Relaxed structures: P41212 MgAs4(101) on P42/mnm TiO2(100)

1 cell of MgAs4(101) on 7 of TiO2(100), with [010] along [01-1]; the film is strained by +4.2% and +0.8% in the plane and −1.6% along its normal. The learned potential PET-MAD placed the film on the substrate, for up to three pairs of terminations. DFT then relaxed up to 6 Å on each side of the interface, with the rest of the substrate held and the rest of the film rigid, and the same atoms of each slab alone.

The interface (80 As, 20 Mg, 112 O and 56 Ti atoms), relaxed in r2SCAN+rVV10:
268
Lattice="2.9574 4.5875 0 -14.787 9.175 0 0 0 57.6" pbc="T T F"
O -0.002 1.715 7.039
O -8.874 6.302 7.039
O -5.917 6.302 7.039
O -2.959 6.302 7.039
O -0.002 6.302 7.039
O -11.831 10.89 7.039
O -8.874 10.89 7.039
Ti -1.482 2.211 8.014
Ti -10.354 6.798 8.014
Ti -7.397 6.798 8.014
Ti -4.44 6.798 8.014
Ti -1.482 6.798 8.014
Ti -13.312 11.386 8.014
Ti -10.354 11.386 8.014
O -2.955 3.413 8.796
O 0.003 3.413 8.796
O -11.827 8 8.796
O -8.869 8 8.796
O -5.912 8 8.796
O -2.955 8 8.796
O -11.827 12.588 8.796
O -1.478 1.005 9.382
O -7.393 5.592 9.382
O -4.435 5.592 9.382
O -1.478 5.592 9.382
O -13.307 10.18 9.382
O -10.35 10.18 9.382
O -7.392 10.18 9.382
Ti -5.924 4.555 10.256
Ti -2.967 4.555 10.256
Ti -0.01 4.555 10.256
Ti -11.839 9.142 10.256
Ti -8.882 9.142 10.256
Ti -5.924 9.142 10.256
Ti -11.839 13.73 10.256
O -4.437 3.74 11.15
O -1.479 3.74 11.15
O 1.478 3.74 11.15
O -13.309 8.327 11.15
O -10.352 8.327 11.15
O -7.394 8.327 11.15
O -4.437 8.327 11.15
O 0 1.45 11.664
O -8.872 6.037 11.664
O -5.914 6.037 11.664
O -2.957 6.037 11.664
O 0 6.037 11.664
O -11.829 10.625 11.664
O -8.872 10.625 11.664
Ti -1.479 2.294 12.569
Ti 1.479 2.294 12.569
Ti -10.351 6.881 12.569
Ti -7.394 6.881 12.569
Ti -4.436 6.881 12.569
Ti -1.479 6.881 12.569
Ti -10.351 11.469 12.569
O -2.957 3.192 13.467
O 0 3.192 13.467
O -11.83 7.779 13.467
O -8.872 7.779 13.467
O -5.915 7.779 13.467
O -2.957 7.779 13.467
O -11.83 12.367 13.467
O -7.394 5.485 13.965
O -4.436 5.485 13.965
O -1.479 5.485 13.965
O 1.479 5.485 13.965
O -13.308 10.073 13.965
O -10.351 10.073 13.965
O -7.394 10.073 13.965
Ti 0 0 14.863
Ti -5.915 4.588 14.863
Ti -2.957 4.588 14.863
Ti 0 4.588 14.863
Ti -11.83 9.175 14.863
Ti -8.872 9.175 14.863
Ti -5.915 9.175 14.863
O -4.436 3.689 15.761
O -1.479 3.689 15.761
O 1.479 3.69 15.761
O -13.308 8.277 15.761
O -10.351 8.277 15.761
O -7.394 8.277 15.761
O -4.436 8.277 15.761
O 0 1.396 16.259
O -8.872 5.983 16.259
O -5.915 5.983 16.259
O -2.957 5.983 16.259
O 0 5.983 16.259
O -11.83 10.571 16.259
O -8.872 10.571 16.259
Ti -1.479 2.294 17.157
Ti 1.479 2.294 17.157
Ti -10.351 6.881 17.157
Ti -7.394 6.881 17.157
Ti -4.436 6.881 17.157
Ti -1.479 6.881 17.157
Ti -10.351 11.469 17.157
O -2.957 3.192 18.055
O 0 3.192 18.055
O -11.83 7.779 18.055
O -8.872 7.779 18.055
O -5.915 7.779 18.055
O -2.957 7.779 18.055
O -11.83 12.367 18.055
O -7.394 5.485 18.552
O -4.436 5.485 18.552
O -1.479 5.485 18.552
O 1.479 5.485 18.552
O -13.308 10.073 18.552
O -10.351 10.073 18.552
O -7.394 10.073 18.552
Ti 0 0 19.45
Ti -5.915 4.588 19.45
Ti -2.957 4.588 19.45
Ti 0 4.588 19.45
Ti -11.83 9.175 19.45
Ti -8.872 9.175 19.45
Ti -5.915 9.175 19.45
O -4.438 3.724 20.348
O -7.404 8.274 20.324
O -4.434 8.281 20.321
O -1.489 3.719 20.351
O 1.476 3.728 20.357
O -13.3 8.32 20.366
O -10.34 8.292 20.35
O 0.011 1.422 20.881
O -8.885 5.964 20.906
O -5.929 5.984 20.868
O -2.961 6.012 20.856
O -0.003 6.018 20.868
O -11.8 10.593 20.927
O -8.876 10.595 20.913
Ti -1.436 2.26 21.712
Ti -4.45 6.838 21.7
Ti -7.454 6.861 21.684
Ti -1.465 6.872 21.727
Ti -10.455 6.951 21.784
Ti -13.245 11.402 21.819
Ti -10.342 11.492 21.902
O -5.904 7.922 22.498
O -2.966 3.311 22.629
O -0.017 3.295 22.595
O -8.853 7.875 22.61
O -2.974 7.883 22.59
O -11.817 7.902 22.676
O -11.838 12.465 22.718
O -1.503 1.113 23.219
O -7.339 5.708 23.245
O -4.467 5.688 23.219
O -1.524 5.704 23.176
O -13.349 10.264 23.279
O -10.294 10.25 23.32
O -7.4 10.279 23.277
Ti -5.923 9.208 23.747
Ti 0.01 4.567 23.869
Ti -5.931 4.458 23.974
Ti -3.013 4.553 23.951
Ti -8.833 9.013 24.053
Ti -11.845 13.732 24.165
Ti -11.776 9.206 24.275
O -7.238 8.354 24.871
O -4.494 8.449 24.888
O -4.457 3.95 24.958
O 1.334 3.986 24.972
O -1.499 4.107 25.002
O -10.252 8.384 24.961
O -13.318 8.533 25.021
Mg -5.788 7.717 26.193
As -11.6 10.899 26.385
As -0.334 1.675 26.718
Mg -1.226 4.168 26.916
As -3.08 6.247 26.887
As -6.139 10.148 27.171
As -9.502 11.28 27.446
As -6.776 5.666 27.614
As 0.942 5.225 28.136
As -9.244 8.946 28.15
As -13.206 10.623 28.16
As -2.829 8.087 28.462
As -3.542 4.494 28.673
As -7.013 9.203 29.211
As 1.853 3.48 29.566
As -6.472 6.845 29.728
Mg -13.11 8.227 29.732
As -2.275 2.398 29.869
As -10.387 8.382 30.233
Mg -3.844 6.432 30.505
As -1.105 5.959 31.138
Mg -8.764 6.333 31.116
As -10.066 10.45 31.456
Mg -0.015 3.406 31.613
As -4.286 8.645 31.845
As -13.722 10.034 31.86
As -4.963 4.735 32.469
As -7.963 10.408 32.733
As 2.32 4.361 33.244
As -7.683 8.037 33.176
As -11.708 9.85 33.238
As -4.041 2.563 33.298
As -1.757 3.336 33.72
As -5.305 8.17 33.999
As -4.954 5.84 34.632
As -11.427 11.828 34.639
Mg -11.594 7.371 34.862
As -0.813 1.492 35.026
As -8.815 7.441 35.246
Mg -2.258 5.457 35.388
Mg -7.217 5.335 36.11
As 0.368 4.943 36.241
As -8.528 9.495 36.487
Mg 1.524 2.451 36.644
As -2.747 7.69 36.876
As -12.183 9.079 36.891
As -3.424 3.78 37.5
As -6.424 9.453 37.765
As -6.144 7.082 38.207
As -2.502 1.608 38.329
As -10.169 8.895 38.269
As -10.928 12.581 38.275
As -0.218 2.381 38.752
As -3.766 7.215 39.03
As -3.415 4.885 39.663
As -9.888 10.873 39.67
Mg -10.055 6.416 39.894
As -14.061 9.712 40.057
As -7.276 6.486 40.278
Mg -0.72 4.503 40.42
Mg -5.678 4.38 41.142
As 1.907 3.988 41.272
As -6.989 8.54 41.519
Mg -11.724 10.671 41.675
As -1.208 6.736 41.907
As -10.644 8.124 41.922
As -1.885 2.825 42.532
As -4.885 8.498 42.796
As -4.605 6.127 43.238
As -8.63 7.941 43.3
As -9.389 11.626 43.306
As -0.963 0.653 43.361
As -13.466 10.601 43.783
As -2.227 6.26 44.061
As -1.876 3.93 44.694
As -8.35 9.918 44.701
Mg -8.517 5.461 44.925
As -12.523 8.757 45.088
As -5.737 5.531 45.309
Mg 0.831 3.502 45.489
Mg -4.1 3.425 46.127
As -11.337 12.219 46.346
As -5.436 7.616 46.447
Mg -10.094 9.754 46.773
As 0.284 5.754 46.893
As -8.987 7.244 47.001
As -0.404 1.878 47.572
As -3.319 7.484 47.586
As -3.322 5.165 48.302
As -6.941 7.056 48.314
As -14.305 8.897 48.449
As -7.564 10.552 48.392
As -11.906 9.364 48.794
As -0.901 5.223 48.967
Mg -6.809 4.586 49.492
As -0.42 2.983 49.746
As -8.869 11.889 49.843
As -6.579 8.893 49.858
Mg -3.03 2.843 50.203
As -4.375 4.992 50.491

The strained slab of P41212 MgAs4(101) alone (80 As and 20 Mg atoms), relaxed in r2SCAN+rVV10:
100
Lattice="2.9574 4.5875 0 -14.787 9.175 0 0 0 38.4" pbc="T T F"
As -2.388 6.849 6.941
Mg -4.935 6.991 7.204
As -0.74 1.883 7.585
As -5.904 9.432 7.649
As -11.819 10.172 7.684
Mg -1.678 4.48 7.929
As -6.629 5.379 8.458
As -9.988 11.111 8.712
As -9.254 8.794 8.994
As 0.671 5.382 9.125
As -13.617 10.892 9.057
As -2.631 7.801 9.16
As -3.47 4.209 9.829
As -6.9 9.005 9.826
As 1.705 3.642 10.47
As -6.604 6.672 10.531
Mg -13.262 8.288 10.769
As -2.474 2.372 11.018
As -10.425 8.301 11.098
Mg -3.912 6.35 11.345
Mg -8.875 6.197 11.969
As -1.289 5.791 12.174
As -10.189 10.374 12.377
Mg -0.138 3.33 12.534
As -4.409 8.569 12.765
As -13.845 9.958 12.78
As -5.086 4.66 13.39
As -8.086 10.332 13.654
As -7.806 7.961 14.096
As 2.197 4.285 14.164
As -1.206 7.075 14.219
As -11.831 9.775 14.158
As -1.88 3.26 14.641
As -5.428 8.094 14.919
As -5.077 5.764 15.552
As -11.55 11.752 15.559
Mg -11.717 7.295 15.783
As -0.936 1.416 15.947
As -8.938 7.365 16.167
Mg -2.381 5.382 16.309
Mg -7.34 5.259 17.031
As 0.245 4.867 17.161
As -8.65 9.419 17.408
Mg 1.401 2.375 17.565
As -2.87 7.615 17.797
As -12.306 9.004 17.812
As -3.547 3.705 18.421
As -6.547 9.377 18.685
As -6.267 7.006 19.128
As 0.333 6.12 19.25
As -10.292 8.82 19.189
As -11.051 12.505 19.196
As -0.341 2.305 19.672
As -3.889 7.139 19.951
As -3.538 4.809 20.583
As -10.011 10.797 20.59
Mg -10.178 6.341 20.814
As -14.184 9.636 20.978
As -7.399 6.411 21.198
Mg -0.842 4.427 21.34
Mg -5.801 4.304 22.062
As 1.784 3.912 22.192
As -7.112 8.464 22.439
Mg -11.847 10.595 22.596
As -1.331 6.66 22.828
As -10.767 8.049 22.843
As -2.008 2.75 23.452
As -5.008 8.422 23.716
As -4.728 6.052 24.159
As -8.753 7.865 24.221
As -9.512 11.55 24.227
As 1.872 5.165 24.281
As -13.589 10.526 24.703
As -2.35 6.185 24.982
As -1.999 3.855 25.615
As -8.472 9.842 25.622
Mg -8.639 5.386 25.846
As -12.645 8.681 26.009
As -5.86 5.456 26.229
Mg 0.708 3.427 26.409
Mg -4.223 3.35 27.047
As -11.459 12.144 27.266
As -5.559 7.54 27.367
Mg -10.216 9.679 27.693
As 0.161 5.678 27.814
As -9.11 7.168 27.922
As -0.526 1.803 28.493
As -3.442 7.409 28.507
As -3.445 5.09 29.223
As -7.064 6.981 29.234
As -7.686 10.476 29.313
As -11.471 13.409 29.369
As -12.029 9.288 29.715
As -1.024 5.147 29.887
Mg -6.932 4.51 30.413
As -0.542 2.907 30.667
As -6.702 8.817 30.779
As -8.992 11.813 30.764
Mg -3.152 2.768 31.124
As -4.498 4.917 31.412

The interface (80 As, 20 Mg, 112 O and 56 Ti atoms), relaxed in r2SCAN+rVV10:
268
Lattice="2.9574 4.5875 0 -14.787 9.175 0 0 0 60.48" pbc="T T F"
O -0.002 1.715 7.43
O -8.874 6.302 7.43
O -5.917 6.302 7.43
O -2.959 6.302 7.43
O -0.002 6.302 7.43
O -11.831 10.89 7.43
O -8.874 10.89 7.43
Ti -1.482 2.211 8.405
Ti -10.354 6.798 8.405
Ti -7.397 6.798 8.405
Ti -4.44 6.798 8.405
Ti -1.482 6.798 8.405
Ti -13.312 11.386 8.405
Ti -10.354 11.386 8.405
O -2.955 3.413 9.187
O 0.003 3.413 9.187
O -11.827 8 9.187
O -8.869 8 9.187
O -5.912 8 9.187
O -2.955 8 9.187
O -11.827 12.588 9.187
O -1.478 1.005 9.773
O -7.393 5.592 9.773
O -4.435 5.592 9.773
O -1.478 5.592 9.773
O -13.307 10.18 9.773
O -10.35 10.18 9.773
O -7.392 10.18 9.773
Ti -5.924 4.555 10.647
Ti -2.967 4.555 10.647
Ti -0.01 4.555 10.647
Ti -11.839 9.142 10.647
Ti -8.882 9.142 10.647
Ti -5.924 9.142 10.647
Ti -11.839 13.73 10.647
O -4.437 3.74 11.541
O -1.479 3.74 11.541
O 1.478 3.74 11.541
O -13.309 8.327 11.541
O -10.352 8.327 11.541
O -7.394 8.327 11.541
O -4.437 8.327 11.541
O 0 1.45 12.055
O -8.872 6.037 12.055
O -5.914 6.037 12.055
O -2.957 6.037 12.055
O 0 6.037 12.055
O -11.829 10.625 12.055
O -8.872 10.625 12.055
Ti -1.479 2.294 12.96
Ti 1.479 2.294 12.96
Ti -10.351 6.881 12.96
Ti -7.394 6.881 12.96
Ti -4.436 6.881 12.96
Ti -1.479 6.881 12.96
Ti -10.351 11.469 12.96
O -2.957 3.192 13.858
O 0 3.192 13.858
O -11.83 7.779 13.858
O -8.872 7.779 13.858
O -5.915 7.779 13.858
O -2.957 7.779 13.858
O -11.83 12.367 13.858
O -7.394 5.485 14.356
O -4.436 5.485 14.356
O -1.479 5.485 14.356
O 1.479 5.485 14.356
O -13.308 10.073 14.356
O -10.351 10.073 14.356
O -7.394 10.073 14.356
Ti 0 0 15.254
Ti -5.915 4.588 15.254
Ti -2.957 4.588 15.254
Ti 0 4.588 15.254
Ti -11.83 9.175 15.254
Ti -8.872 9.175 15.254
Ti -5.915 9.175 15.254
O -4.436 3.689 16.152
O -1.479 3.689 16.152
O 1.479 3.69 16.152
O -13.308 8.277 16.152
O -10.351 8.277 16.152
O -7.394 8.277 16.152
O -4.436 8.277 16.152
O 0 1.396 16.649
O -8.872 5.983 16.649
O -5.915 5.983 16.649
O -2.957 5.983 16.649
O 0 5.983 16.649
O -11.83 10.571 16.649
O -8.872 10.571 16.649
Ti -1.479 2.294 17.547
Ti 1.479 2.294 17.547
Ti -10.351 6.881 17.547
Ti -7.394 6.881 17.547
Ti -4.436 6.881 17.547
Ti -1.479 6.881 17.547
Ti -10.351 11.469 17.547
O -2.957 3.192 18.445
O 0 3.192 18.445
O -11.83 7.779 18.445
O -8.872 7.779 18.445
O -5.915 7.779 18.445
O -2.957 7.779 18.445
O -11.83 12.367 18.445
O -7.394 5.485 18.943
O -4.436 5.485 18.943
O -1.479 5.485 18.943
O 1.479 5.485 18.943
O -13.308 10.073 18.943
O -10.351 10.073 18.943
O -7.394 10.073 18.943
Ti 0 0 19.841
Ti -5.915 4.588 19.841
Ti -2.957 4.588 19.841
Ti 0 4.588 19.841
Ti -11.83 9.175 19.841
Ti -8.872 9.175 19.841
Ti -5.915 9.175 19.841
O -4.45 3.687 20.735
O -1.476 3.694 20.74
O 1.481 3.728 20.763
O -13.306 8.319 20.773
O -10.353 8.312 20.771
O -7.39 8.304 20.76
O -4.429 8.293 20.761
O 0.001 1.424 21.262
O -8.87 5.997 21.284
O -5.911 5.995 21.275
O -2.973 5.954 21.318
O -0.005 5.982 21.272
O -11.816 10.616 21.266
O -8.87 10.598 21.284
Ti -1.474 2.262 22.095
Ti -4.476 6.913 22.118
Ti -1.493 6.885 22.087
Ti -13.284 11.458 22.134
Ti -10.328 11.475 22.132
Ti -10.335 6.858 22.169
Ti -7.403 6.859 22.178
O -2.95 3.331 22.933
O -0.021 3.285 23.049
O -11.834 7.879 23.087
O -8.868 7.876 23.087
O -5.916 7.891 23.061
O -2.95 7.869 23.059
O -11.82 12.487 23.093
O -7.367 5.655 23.64
O -1.416 5.72 23.643
O -13.325 10.254 23.557
O -10.365 10.284 23.631
O -1.5 1.087 23.664
O -4.485 5.715 23.665
O -7.391 10.267 23.654
Ti -2.966 4.667 24.123
Ti -5.91 4.473 24.431
Ti -0.008 4.464 24.404
Ti 2.912 4.578 24.391
Ti -8.85 9.101 24.447
Ti -5.903 9.094 24.432
Ti -11.781 9.171 24.353
O -4.301 3.913 25.336
O 1.461 3.922 25.383
O -1.611 3.991 25.35
O -7.383 8.583 25.419
O -4.402 8.571 25.42
O -10.38 8.656 25.432
O -13.294 8.921 25.57
Mg -2.938 3.246 26.647
As -0.675 1.711 27.517
Mg -13.18 9.473 27.455
As -0.445 4.094 28.224
As -8.989 11.956 28.402
As -3.891 4.589 28.655
As -9.74 8.281 29.013
As 1.588 4.789 29.389
As -12.364 11.616 29.635
As -2.669 7.859 29.762
As -2.017 4.117 30.086
As -6.677 6.771 30.104
As -8.942 6.314 30.274
As -10.073 11.805 30.548
As -1.562 6.224 31.216
As -9.848 9.435 31.172
Mg -1.784 1.746 31.559
As -5.779 4.98 31.559
As 1.113 1.869 31.656
Mg -7.232 8.999 31.978
Mg -12.1 8.938 32.649
As -4.604 8.485 32.805
As 1.316 3.886 33.05
Mg -3.42 6.017 33.206
As -10.648 6.669 33.438
As -2.339 3.47 33.453
As -8.367 7.346 34.062
As -11.367 13.019 34.327
As -0.325 3.287 34.831
As -1.084 6.972 34.837
As -11.088 10.648 34.769
As -7.445 5.174 34.892
As -5.162 5.947 35.314
As -8.709 10.781 35.592
As -0.045 5.264 36.232
As -8.358 8.451 36.225
Mg -0.212 0.807 36.456
As -4.218 4.103 36.619
As -12.22 10.052 36.84
Mg -5.663 8.069 36.982
Mg -10.621 7.946 37.704
As -3.036 7.554 37.834
As -11.932 12.106 38.081
Mg -1.881 5.062 38.237
As -0.8 2.515 38.485
As -9.109 5.714 38.469
As -6.828 6.391 39.094
As -9.828 12.064 39.358
As -9.549 9.693 39.8
As 1.214 2.332 39.862
As -5.906 4.219 39.923
As 0.455 6.017 39.868
As -3.623 4.992 40.345
As -7.17 9.826 40.623
As 1.494 4.309 41.263
As -6.819 7.496 41.256
Mg -13.46 9.027 41.487
As -2.679 3.148 41.651
As -10.681 9.097 41.871
Mg -4.124 7.114 42.013
Mg -9.082 6.991 42.735
As -1.498 6.599 42.865
As -10.393 11.151 43.112
Mg -0.342 4.107 43.269
As 0.739 1.561 43.516
As -7.57 4.759 43.501
As -5.289 5.437 44.125
As -8.29 11.109 44.389
As -8.01 8.738 44.832
As 1.994 5.062 44.9
As -12.034 10.552 44.894
As -4.367 3.264 44.954
As -2.084 4.037 45.376
As -5.631 8.871 45.655
As -5.281 6.541 46.287
As -11.754 12.529 46.294
Mg -11.921 8.073 46.518
As -1.14 2.193 46.682
As -9.142 8.143 46.902
Mg -2.606 6.203 47.029
As 0.02 5.623 47.785
Mg -7.509 6.032 47.778
As -8.838 10.172 48.195
Mg 1.221 3.121 48.276
As -6.015 3.848 48.528
As -12.524 9.768 48.565
As -3.743 4.569 49.087
As -6.738 9.976 49.42
As -6.401 7.692 49.728
As -2.862 2.391 49.781
As -11.332 13.273 49.873
As -10.525 9.555 49.973
As -0.604 3.045 50.269
As -4.139 7.886 50.663
As -3.701 5.566 51.294
As -10.322 11.59 51.322
Mg -0.992 5.304 51.558
As 0.021 1.181 51.692
Mg -12.716 11.881 52.387
As 1.188 5.023 53.079

The strained slab of P41212 MgAs4(101) alone (80 As and 20 Mg atoms), relaxed in r2SCAN+rVV10:
100
Lattice="2.9574 4.5875 0 -14.787 9.175 0 0 0 40.32" pbc="T T F"
As -0.006 2.641 6.846
Mg -2.474 2.414 7.597
As -0.069 4.52 8.315
Mg -13.639 9.94 8.355
As -3.717 4.452 8.721
As -12.177 7.617 8.697
As -9.89 8.305 9.321
As 1.912 4.729 9.721
As -2.53 7.885 9.985
As -1.764 4.191 10.148
As -12.516 11.587 10.196
As -6.765 6.789 10.402
As -9.012 6.323 10.516
As -10.158 11.794 10.886
As -1.528 6.231 11.482
As -9.826 9.433 11.497
Mg -1.729 1.768 11.749
As -5.763 5.007 11.8
As 1.085 1.779 12.202
Mg -7.222 8.99 12.293
Mg -12.077 8.902 12.998
As -4.561 8.473 13.08
As 1.345 3.873 13.359
Mg -3.391 6.004 13.515
As -10.619 6.656 13.747
As -2.31 3.457 13.762
As -8.338 7.333 14.371
As -11.339 13.006 14.636
As -0.296 3.273 15.14
As -1.055 6.959 15.146
As -11.059 10.635 15.078
As -7.416 5.161 15.2
As -5.133 5.934 15.623
As -8.68 10.768 15.901
As -0.016 5.25 16.541
As -8.33 8.438 16.534
Mg -0.183 0.794 16.765
As -4.189 4.09 16.928
As -12.191 10.039 17.149
Mg -5.634 8.055 17.291
Mg -10.593 7.933 18.013
As -3.008 7.541 18.143
As -11.903 12.093 18.39
Mg -1.852 5.049 18.546
As -0.771 2.502 18.793
As -9.08 5.701 18.778
As -6.8 6.378 19.403
As -9.8 12.051 19.667
As -9.52 9.68 20.109
As 1.243 2.319 20.171
As -5.877 4.206 20.232
As 0.483 6.004 20.177
As -3.594 4.979 20.654
As -7.141 9.813 20.932
As 1.523 4.296 21.572
As -6.791 7.483 21.565
Mg -13.431 9.014 21.796
As -2.65 3.135 21.959
As -10.652 9.084 22.18
Mg -4.095 7.101 22.322
Mg -9.054 6.978 23.044
As -1.469 6.586 23.174
As -10.364 11.138 23.421
Mg -0.313 4.094 23.578
As 0.767 1.547 23.825
As -7.541 4.746 23.81
As -5.261 5.424 24.434
As -8.261 11.096 24.698
As -7.981 8.725 25.141
As 2.022 5.049 25.209
As -12.005 10.539 25.203
As -4.338 3.251 25.263
As -2.055 4.024 25.685
As -5.603 8.858 25.964
As -5.252 6.528 26.596
As -11.725 12.516 26.603
Mg -11.892 8.059 26.827
As -1.111 2.18 26.991
As -9.113 8.129 27.211
Mg -2.577 6.19 27.338
As 0.049 5.61 28.094
Mg -7.48 6.019 28.087
As -8.81 10.159 28.503
Mg 1.249 3.108 28.585
As -5.986 3.835 28.837
As -12.496 9.755 28.874
As -3.714 4.555 29.396
As -6.709 9.963 29.729
As -6.372 7.679 30.037
As -2.833 2.378 30.09
As -11.303 13.26 30.182
As -10.496 9.542 30.282
As -0.576 3.032 30.578
As -4.111 7.873 30.972
As -3.673 5.553 31.603
As -10.293 11.577 31.631
Mg -0.963 5.291 31.867
As 0.05 1.168 32.001
Mg -12.687 11.867 32.696
As 1.217 5.01 33.388
